Relaxed surfaces of MgPt19Ni8Ag8 (P-3m1)

Miller indices refer to the conventional cell with roughly a = 5.5 Å, c = 20.1 Å. A slab's termination, or an adsorbate's site, needn't be the most stable one. Unless it was free, the lattice is the bulk crystal's, which may come from another functional.

A (0001) slab (16 Ag, 2 Mg, 16 Ni and 38 Pt atoms), relaxed in RPBE:
72
Lattice="5.6053 0 0 -2.8026 4.8543 0 0 0 52.8815" pbc="T T F"
Ag 1.401 0.809 7.186
Ag 4.204 0.809 7.186
Ag 0 3.236 7.186
Ag 2.803 3.237 7.186
Pt 0 0 9.68
Pt -1.401 2.428 9.671
Pt 1.401 2.428 9.671
Pt 0 4.853 9.671
Ni 2.803 1.618 11.732
Ni 0 1.624 11.767
Ni -1.396 4.042 11.767
Ni 1.396 4.042 11.767
Pt 1.403 0.81 13.827
Pt 4.202 0.81 13.827
Pt 0 3.236 13.85
Pt 2.803 3.235 13.827
Mg 0 0 16.193
Pt 2.803 0 16.192
Pt -1.401 2.427 16.192
Pt 1.401 2.427 16.192
Pt 2.803 1.618 18.529
Pt 0 1.619 18.554
Pt -1.4 4.045 18.554
Pt 1.4 4.045 18.554
Ni 1.407 0.812 20.615
Ni 4.198 0.812 20.615
Ni 2.803 3.229 20.615
Ni 0 3.236 20.654
Pt 0 0 22.702
Pt 2.803 0.002 22.713
Pt 1.403 2.426 22.713
Pt 4.202 2.426 22.713
Ag 0 1.618 25.186
Ag 2.803 1.618 25.191
Ag -1.402 4.045 25.186
Ag 1.402 4.045 25.186
Ag 1.401 0.809 27.695
Ag 4.204 0.809 27.695
Ag 0 3.236 27.691
Ag 2.803 3.237 27.695
Pt 0 0 30.179
Pt -1.399 2.428 30.169
Pt 1.399 2.428 30.169
Pt 0 4.852 30.169
Ni 2.803 1.618 32.227
Ni 0 1.625 32.266
Ni -1.395 4.042 32.266
Ni 1.395 4.042 32.266
Pt 1.402 0.81 34.328
Pt 4.203 0.81 34.328
Pt 2.803 3.235 34.328
Pt 0 3.236 34.353
Mg 0 0 36.688
Pt 2.803 0 36.69
Pt -1.401 2.427 36.69
Pt 1.401 2.427 36.69
Pt 2.803 1.618 39.032
Pt 0 1.62 39.054
Pt -1.4 4.044 39.054
Pt 1.4 4.044 39.054
Ni 1.407 0.812 41.115
Ni 4.198 0.812 41.115
Ni 0 3.236 41.15
Ni 2.803 3.23 41.115
Pt 0 0 43.201
Pt 2.803 0.001 43.21
Pt 1.402 2.427 43.21
Pt 4.203 2.427 43.21
Ag 0 1.618 45.697
Ag 2.803 1.618 45.697
Ag -1.402 4.045 45.697
Ag 1.402 4.045 45.697

A (0001) slab with O added as an adsorbate (16 Ag, 2 Mg, 16 Ni, 1 O and 38 Pt atoms, net moment 0.3 μB), relaxed in RPBE with the first 64 atoms held:
73
Lattice="5.6053 0 0 -2.8026 4.8543 0 0 0 52.8815" pbc="T T F"
Ag 1.401 0.809 5.936
Ag 4.204 0.809 5.936
Ag 0 3.236 5.936
Ag 2.803 3.237 5.936
Pt 0 0 8.43
Pt -1.401 2.428 8.421
Pt 1.401 2.428 8.421
Pt 0 4.853 8.421
Ni 0 1.624 10.517
Ni 2.803 1.618 10.482
Ni -1.396 4.042 10.517
Ni 1.396 4.042 10.517
Pt 1.403 0.81 12.577
Pt 4.202 0.81 12.577
Pt 0 3.236 12.6
Pt 2.803 3.235 12.577
Mg 0 0 14.943
Pt 2.803 0 14.942
Pt -1.401 2.427 14.942
Pt 1.401 2.427 14.942
Pt 0 1.619 17.304
Pt 2.803 1.618 17.279
Pt -1.4 4.045 17.304
Pt 1.4 4.045 17.304
Ni 1.407 0.812 19.365
Ni 4.198 0.812 19.365
Ni 0 3.236 19.404
Ni 2.803 3.229 19.365
Pt 0 0 21.452
Pt 2.803 0.002 21.463
Pt 1.403 2.426 21.463
Pt 4.202 2.426 21.463
Ag 0 1.618 23.936
Ag 2.803 1.618 23.941
Ag -1.402 4.045 23.936
Ag 1.402 4.045 23.936
Ag 1.401 0.809 26.445
Ag 4.204 0.809 26.445
Ag 0 3.236 26.441
Ag 2.803 3.237 26.445
Pt 0 0 28.929
Pt -1.399 2.428 28.919
Pt 1.399 2.428 28.919
Pt 0 4.852 28.919
Ni 0 1.625 31.016
Ni 2.803 1.618 30.977
Ni -1.395 4.042 31.016
Ni 1.395 4.042 31.016
Pt 1.402 0.81 33.078
Pt 4.203 0.81 33.078
Pt 0 3.236 33.103
Pt 2.803 3.235 33.078
Mg 0 0 35.438
Pt 2.803 0 35.44
Pt -1.401 2.427 35.44
Pt 1.401 2.427 35.44
Pt 0 1.62 37.804
Pt 2.803 1.618 37.782
Pt -1.4 4.044 37.804
Pt 1.4 4.044 37.804
Ni 1.407 0.812 39.865
Ni 4.198 0.812 39.865
Ni 0 3.236 39.9
Ni 2.803 3.23 39.865
Pt 2.807 0.006 41.927
Pt 5.6 0.003 41.918
Pt 4.2 2.42 41.927
Pt 1.401 2.427 42.05
Ag -1.4 4.044 44.326
Ag 0.028 1.63 44.467
Ag 2.78 1.63 44.464
Ag 1.404 4.014 44.465
O 4.205 0.806 45.846

A (0001) slab with O added as an adsorbate (16 Ag, 2 Mg, 16 Ni, 1 O and 38 Pt atoms, net moment 0.4 μB), relaxed in RPBE with the first 64 atoms held:
73
Lattice="5.6053 0 0 -2.8026 4.8543 0 0 0 52.8815" pbc="T T F"
Ag 1.401 0.809 5.936
Ag 4.204 0.809 5.936
Ag 0 3.236 5.936
Ag 2.803 3.237 5.936
Pt 0 0 8.43
Pt -1.401 2.428 8.421
Pt 1.401 2.428 8.421
Pt 0 4.853 8.421
Ni 0 1.624 10.517
Ni 2.803 1.618 10.482
Ni -1.396 4.042 10.517
Ni 1.396 4.042 10.517
Pt 1.403 0.81 12.577
Pt 4.202 0.81 12.577
Pt 0 3.236 12.6
Pt 2.803 3.235 12.577
Mg 0 0 14.943
Pt 2.803 0 14.942
Pt -1.401 2.427 14.942
Pt 1.401 2.427 14.942
Pt 0 1.619 17.304
Pt 2.803 1.618 17.279
Pt -1.4 4.045 17.304
Pt 1.4 4.045 17.304
Ni 1.407 0.812 19.365
Ni 4.198 0.812 19.365
Ni 0 3.236 19.404
Ni 2.803 3.229 19.365
Pt 0 0 21.452
Pt 2.803 0.002 21.463
Pt 1.403 2.426 21.463
Pt 4.202 2.426 21.463
Ag 0 1.618 23.936
Ag 2.803 1.618 23.941
Ag -1.402 4.045 23.936
Ag 1.402 4.045 23.936
Ag 1.401 0.809 26.445
Ag 4.204 0.809 26.445
Ag 0 3.236 26.441
Ag 2.803 3.237 26.445
Pt 0 0 28.929
Pt -1.399 2.428 28.919
Pt 1.399 2.428 28.919
Pt 0 4.852 28.919
Ni 0 1.625 31.016
Ni 2.803 1.618 30.977
Ni -1.395 4.042 31.016
Ni 1.395 4.042 31.016
Pt 1.402 0.81 33.078
Pt 4.203 0.81 33.078
Pt 0 3.236 33.103
Pt 2.803 3.235 33.078
Mg 0 0 35.438
Pt 2.803 0 35.44
Pt -1.401 2.427 35.44
Pt 1.401 2.427 35.44
Pt 0 1.62 37.804
Pt 2.803 1.618 37.782
Pt -1.4 4.044 37.804
Pt 1.4 4.044 37.804
Ni 1.407 0.812 39.865
Ni 4.198 0.812 39.865
Ni 0 3.236 39.9
Ni 2.803 3.23 39.865
Pt 1.401 2.427 41.923
Pt 2.809 0.008 41.966
Pt 5.596 0.005 41.954
Pt 4.2 2.418 41.966
Ag -1.42 4.056 44.392
Ag -0.037 1.619 44.463
Ag 2.798 1.621 44.457
Ag 1.382 4.077 44.463
O 1.381 2.439 45.877

A (0001) slab with O2H added as an adsorbate (16 Ag, 1 H, 2 Mg, 16 Ni, 2 O and 38 Pt atoms, net moment 0.6 μB), relaxed in RPBE with the first 64 atoms held:
75
Lattice="5.6053 0 0 -2.8026 4.8543 0 0 0 52.8815" pbc="T T F"
Ag 1.401 0.809 5.936
Ag 4.204 0.809 5.936
Ag 0 3.236 5.936
Ag 2.803 3.237 5.936
Pt 0 0 8.43
Pt -1.401 2.428 8.421
Pt 1.401 2.428 8.421
Pt 0 4.853 8.421
Ni 0 1.624 10.517
Ni 2.803 1.618 10.482
Ni -1.396 4.042 10.517
Ni 1.396 4.042 10.517
Pt 1.403 0.81 12.577
Pt 4.202 0.81 12.577
Pt 0 3.236 12.6
Pt 2.803 3.235 12.577
Mg 0 0 14.943
Pt 2.803 0 14.942
Pt -1.401 2.427 14.942
Pt 1.401 2.427 14.942
Pt 0 1.619 17.304
Pt 2.803 1.618 17.279
Pt -1.4 4.045 17.304
Pt 1.4 4.045 17.304
Ni 1.407 0.812 19.365
Ni 4.198 0.812 19.365
Ni 0 3.236 19.404
Ni 2.803 3.229 19.365
Pt 0 0 21.452
Pt 2.803 0.002 21.463
Pt 1.403 2.426 21.463
Pt 4.202 2.426 21.463
Ag 0 1.618 23.936
Ag 2.803 1.618 23.941
Ag -1.402 4.045 23.936
Ag 1.402 4.045 23.936
Ag 1.401 0.809 26.445
Ag 4.204 0.809 26.445
Ag 0 3.236 26.441
Ag 2.803 3.237 26.445
Pt 0 0 28.929
Pt -1.399 2.428 28.919
Pt 1.399 2.428 28.919
Pt 0 4.852 28.919
Ni 0 1.625 31.016
Ni 2.803 1.618 30.977
Ni -1.395 4.042 31.016
Ni 1.395 4.042 31.016
Pt 1.402 0.81 33.078
Pt 4.203 0.81 33.078
Pt 0 3.236 33.103
Pt 2.803 3.235 33.078
Mg 0 0 35.438
Pt 2.803 0 35.44
Pt -1.401 2.427 35.44
Pt 1.401 2.427 35.44
Pt 0 1.62 37.804
Pt 2.803 1.618 37.782
Pt -1.4 4.044 37.804
Pt 1.4 4.044 37.804
Ni 1.407 0.812 39.865
Ni 4.198 0.812 39.865
Ni 0 3.236 39.9
Ni 2.803 3.23 39.865
Pt 0.001 0 41.924
Pt 2.795 0.005 41.947
Pt 1.402 2.418 41.947
Pt -1.395 2.43 41.992
Ag 1.374 4.028 44.318
Ag 2.803 1.62 44.426
Ag -0.021 1.606 44.46
Ag -1.42 4.023 44.463
O 0.778 0.44 46.353
O 2.037 1.06 46.86
H 1.676 1.827 47.347
